Relaxed point defects in AlMgSi2CdN5 (P21)

Each is one defect in a periodic cell, named by the atoms that it adds and removes. Nearby atoms may have rearranged, and its site needn't be the most stable one. Unless it was free, the lattice is the bulk crystal's, which may come from another functional.

P in place of one Si atom (Al16Cd16Mg16N80PSi31, charge -1), loosely relaxed in HSE06:
160
Lattice="6.4943 -10.2193 0.0844 6.4943 10.2193 0.0844 -1.4504 0 13.3169" pbc="T T T"
N 3.513 -0.674 0.845
N 6.209 -5.751 0.938
Al 3.233 -2.535 0.942
N 6.23 -0.669 0.948
N 9.984 -0.695 0.942
N 3.51 4.432 0.868
N 6.231 4.445 0.941
N 9.995 4.438 0.931
N 6.217 9.535 0.942
Al 9.722 -2.556 1.035
Al 6.494 -2.546 0.971
Al 3.294 2.55 0.954
Al 6.523 2.569 0.971
Al 9.738 2.564 1.03
Al 6.496 7.67 0.971
Al 6.5 -7.633 1.073
N 4.856 -3.329 1.51
N 4.915 1.755 1.512
N 4.864 6.862 1.518
N 11.335 1.725 1.552
Si 4.814 -5.069 1.736
Si 4.833 0.023 1.731
Si 4.838 5.126 1.736
Cd 1.617 -0.01 1.816
Si 11.315 0.013 1.806
Cd 8.101 -5.13 1.92
Cd 8.115 0.005 1.918
N 1.686 2.205 1.937
Cd 8.119 5.107 1.914
N 8.08 -2.864 2.057
N 8.098 2.262 2.053
N 8.082 7.356 2.055
N 4.694 -5.35 3.451
N 4.731 -0.295 3.462
N 11.254 -0.343 3.536
N 4.787 4.788 3.466
Cd 5.15 -7.622 3.601
Cd 4.93 -2.553 3.636
Cd 4.904 2.532 3.64
P 1.393 2.657 3.618
Cd 4.936 7.644 3.626
Si 1.715 -2.535 3.711
Si 8.218 -2.545 3.796
Si 8.249 2.579 3.791
N 1.89 -0.824 3.89
N 8.426 -5.955 4.003
N 8.406 -0.814 4.006
N 8.388 4.304 4.005
N 2.924 1.81 4.295
N 3.029 -3.355 4.445
Si 3.261 0.092 4.416
Mg 6.528 -5.197 4.507
Si 3.312 -5.072 4.462
N 9.541 -3.405 4.5
Mg 0.042 -0.126 4.512
Si 9.84 0.036 4.532
N 9.615 1.76 4.461
Si 3.359 5.097 4.47
Mg 6.536 -0.022 4.564
Mg 6.552 5.078 4.581
N 6.818 -3.057 4.705
N 6.84 2.065 4.705
N 6.808 7.178 4.72
N 6.988 -8.409 4.947
N 3.56 -5.58 6.125
N 3.526 -0.397 6.099
N 3.564 4.628 6.141
N 10.055 -0.453 6.21
Mg 3.267 2.497 6.232
Mg 3.311 -2.548 6.305
Si 6.57 -2.565 6.373
Mg 9.814 -2.595 6.382
N -0.147 -0.848 6.447
Mg 9.85 2.51 6.368
Si 6.582 2.553 6.375
Si 6.569 7.645 6.402
Si 6.606 -7.715 6.466
N 6.369 -5.955 6.472
N 6.348 -0.818 6.478
N 6.373 4.295 6.499
N 5.153 -3.372 6.98
N 5.149 1.755 6.965
N 5.15 6.833 6.995
N 5.164 -8.491 7.053
Si 4.956 -5.122 7.075
Mg 1.675 0.02 7.066
Si 4.93 0.016 7.065
Si 4.948 5.094 7.102
Mg 8.198 -5.165 7.179
Mg 8.197 -0.034 7.163
Si 11.437 -0.01 7.199
Mg 8.217 5.071 7.171
N 1.471 -3.028 7.273
N 7.974 2.094 7.345
N 7.962 -3.014 7.35
N 1.498 2.123 7.365
N 4.692 -0.482 8.74
N 4.709 -5.593 8.757
N 4.704 4.626 8.779
Mg 4.977 -7.68 8.938
Mg 4.978 -2.576 8.891
Si 1.705 -2.522 8.933
N 11.184 -0.501 8.867
Mg 4.971 2.536 8.887
Mg 4.98 7.641 8.904
Si 8.198 -2.527 9.019
N 1.974 -0.802 8.968
Si 1.723 2.597 9.002
Si 8.205 2.576 9.018
N 1.978 4.315 9.018
N 8.465 -0.809 9.064
N 8.477 4.293 9.063
N 3.129 -3.357 9.48
N 3.148 1.757 9.525
N 9.623 -3.349 9.575
N 9.62 1.749 9.587
Si 3.313 -5.082 9.679
Si 3.308 0.03 9.683
Si 3.314 5.15 9.701
Cd 0.076 0.014 9.762
Cd 6.561 0.005 9.837
Si 9.796 0.027 9.781
Cd 6.582 5.117 9.841
Cd 6.566 -5.103 9.861
N 6.765 -2.865 10.012
N 6.765 2.241 10.002
N 6.771 7.356 10.015
N 6.771 -7.972 10.056
N 3.456 -5.399 11.415
N 3.46 -0.301 11.418
N 3.46 4.831 11.436
N 9.946 -0.286 11.518
Cd 3.426 -2.549 11.57
Cd 3.446 2.577 11.59
Si 6.707 -2.526 11.743
Cd 9.921 -2.536 11.665
Si 6.71 2.582 11.733
Cd 9.938 2.561 11.689
Si 6.706 7.699 11.745
Si 6.71 -7.633 11.784
N 0.176 -0.782 11.871
N 6.673 -0.786 11.946
N 6.673 4.322 11.944
N 6.677 -5.89 11.969
Al 1.812 0.02 12.441
Al 5.04 -5.092 12.513
Al 8.305 -5.094 12.542
N 1.537 -3.225 12.528
N 5.316 -3.212 12.531
Al 5.044 0.013 12.512
Al 8.3 0.019 12.538
N 1.565 1.889 12.535
N 5.328 1.89 12.532
Al 5.048 5.128 12.511
Al 8.303 5.124 12.523
N 5.317 7.004 12.533
N 5.325 -8.313 12.583
N 8.033 -3.226 12.615
Al 11.536 0.033 12.614
N 8.03 1.887 12.607
